Relaxed surfaces of SrSnCdS4 (I-4)

Miller indices refer to the conventional cell with roughly a = 6.8 Å, c = 7.8 Å. A slab's termination, or an adsorbate's site, needn't be the most stable one. Unless it was free, the lattice is the bulk crystal's, which may come from another functional.

A (100) slab (4 Cd, 16 S, 4 Sn and 4 Sr atoms), relaxed in r2SCAN+rVV10:
28
Lattice="6.7919 0 0 0 7.8009 0 0 0 28.4433" pbc="T T F"
S 1.166 5.717 7.533
S 5.729 2.314 7.599
Sn 0.232 4.01 8.764
Cd 3.947 2.634 9.234
Sr 0.078 7.793 9.28
S 1.682 2.583 10.156
S 5.393 4.963 10.363
S 2.054 6.315 11.103
S 4.956 1.3 11.28
Cd 6.778 5.674 12.449
Sn 3.424 7.719 12.479
Sr 3.403 3.785 12.61
S 2.001 1.258 13.873
S 4.77 6.305 13.873
S 5.418 2.404 14.57
S 1.395 5.158 14.57
Sr 6.785 7.685 15.834
Cd 3.41 1.774 15.994
Sn 6.764 3.819 15.965
S 5.232 5.201 17.163
S 1.342 2.414 17.341
S 4.795 1.062 18.08
S 1.714 6.484 18.287
Sr 3.318 3.893 19.163
Cd 6.241 6.535 19.209
Sn 3.164 0.11 19.679
S 4.459 6.214 20.844
S 2.23 1.816 20.91

A (100) slab (6 Cd, 24 S, 6 Sn and 6 Sr atoms), relaxed in r2SCAN+rVV10 with the first 14 atoms held:
42
Lattice="6.7919 0 0 0 7.8009 0 0 0 35.2352" pbc="T T F"
S 5.434 2.54 14.492
S 1.428 5.261 14.562
Sr 0 0 15.92
Cd 3.396 1.95 15.92
Sn 0 3.9 15.92
S 1.358 2.54 17.347
S 5.364 5.261 17.277
S 2.038 6.44 17.888
S 4.824 1.361 17.958
Sn 3.396 0 19.316
Sr 3.396 3.9 19.316
Cd 0 5.851 19.316
S 1.968 1.361 20.673
S 4.754 6.44 20.743
S 1.176 5.802 7.543
S 5.741 2.401 7.608
Sn 0.24 4.099 8.777
Cd 3.949 2.703 9.23
Sr 0.087 0.075 9.291
S 1.69 2.669 10.161
S 5.406 5.056 10.378
S 2.066 6.413 11.117
S 4.958 1.375 11.28
Sn 3.431 0.011 12.506
Cd 6.782 5.775 12.471
Sr 3.404 3.896 12.58
S 1.979 1.366 13.853
S 4.782 6.408 13.915
S 5.406 2.508 21.32
S 1.417 5.267 21.382
Sn 6.756 3.911 22.73
Sr 6.784 7.797 22.655
Cd 3.406 1.875 22.765
S 5.23 5.276 23.955
S 1.33 2.512 24.118
S 4.782 1.155 24.857
S 1.706 6.57 25.075
Sr 3.308 3.976 25.944
Cd 6.239 6.603 26.005
Sn 3.156 0.199 26.458
S 4.447 6.302 27.627
S 2.22 1.902 27.692
